Relaxed structures from a DFT study of the reaction NH2* → NH* + H* on Ir(211) precovered with 9.1 NH per nm²

They can include metastable forms and reference structures, such as a clean host or a free molecule. Learned potentials proposed many of the starting structures, and made any amorphous part.

A slab (H10Ir72N10), relaxed in rev-vdW-DF2 with the first 36 atoms held:
92
Lattice="10.5678 0 0 -2.1136 10.3543 0 0 0 25" pbc="T T F"
Ir 9.511 0.863 6
Ir 7.397 2.589 6
Ir 5.284 4.314 6
Ir 3.17 6.04 6
Ir 1.057 7.766 6
Ir -1.057 9.492 6
Ir 3.523 0 6.788
Ir 1.409 1.726 6.788
Ir -0.705 3.451 6.788
Ir 7.75 5.177 6.788
Ir 5.636 6.903 6.788
Ir 3.523 8.629 6.788
Ir 5.988 0.863 7.575
Ir 3.875 2.589 7.575
Ir 1.761 4.314 7.575
Ir -0.352 6.04 7.575
Ir 8.102 7.766 7.575
Ir 5.988 9.492 7.575
Ir 0 0 8.363
Ir 8.454 1.726 8.363
Ir 6.341 3.451 8.363
Ir 4.227 5.177 8.363
Ir 2.114 6.903 8.363
Ir 0 8.629 8.363
Ir 2.466 0.863 9.151
Ir 0.352 2.589 9.151
Ir 8.806 4.314 9.151
Ir 6.693 6.04 9.151
Ir 4.579 7.766 9.151
Ir 2.466 9.492 9.151
Ir 7.045 0 9.938
Ir 4.932 1.726 9.938
Ir 2.818 3.451 9.938
Ir 0.705 5.177 9.938
Ir -1.409 6.903 9.938
Ir 7.045 8.629 9.938
Ir 9.498 0.855 10.717
Ir 7.392 2.583 10.722
Ir 5.276 4.309 10.706
Ir 3.167 6.031 10.689
Ir 1.051 7.761 10.705
Ir -1.063 9.482 10.707
Ir 1.407 1.72 11.463
Ir -0.699 3.465 11.452
Ir 7.731 5.176 11.452
Ir 5.618 6.894 11.496
Ir 3.517 8.614 11.491
Ir 1.413 10.337 11.468
Ir 5.99 0.865 12.313
Ir 3.868 2.567 12.29
Ir 1.752 4.307 12.291
Ir -0.374 6.03 12.28
Ir 8.098 7.772 12.32
Ir 5.997 9.496 12.283
Ir 8.404 1.676 13.141
Ir 6.278 3.43 13.12
Ir 4.195 5.21 13.084
Ir 2.12 6.859 13.065
Ir -0.017 8.568 13.102
Ir 8.416 10.322 13.127
Ir 6.647 6.105 13.84
Ir 2.506 0.875 13.884
Ir 8.791 4.35 13.876
Ir 4.559 7.71 13.853
Ir 2.462 9.451 13.906
Ir 0.378 2.665 13.956
Ir 2.834 3.55 14.603
Ir 0.785 5.209 14.604
Ir 4.93 1.812 14.734
Ir -1.36 6.919 14.718
Ir 7.15 8.573 14.725
Ir 7.008 0.031 14.774
N 0.715 0.869 14.759
N 9.109 2.589 14.775
N 6.964 4.386 14.763
N 0.676 9.446 14.769
N 3.72 8.777 15.332
H 0.52 0.497 15.698
H 8.783 2.339 15.72
H 6.782 3.986 15.693
H 0.274 9.181 15.683
N 6.358 9.827 15.912
N 6.444 1.528 16.015
N 3.967 2.959 16.012
N -0.041 6.198 15.999
N 8.715 8.392 15.997
H 3.449 8.456 16.269
H 4.399 3.47 16.793
H 0.347 6.716 16.797
H 6.679 10.207 16.809
H 6.098 1.184 16.928
H 8.398 8.003 16.902
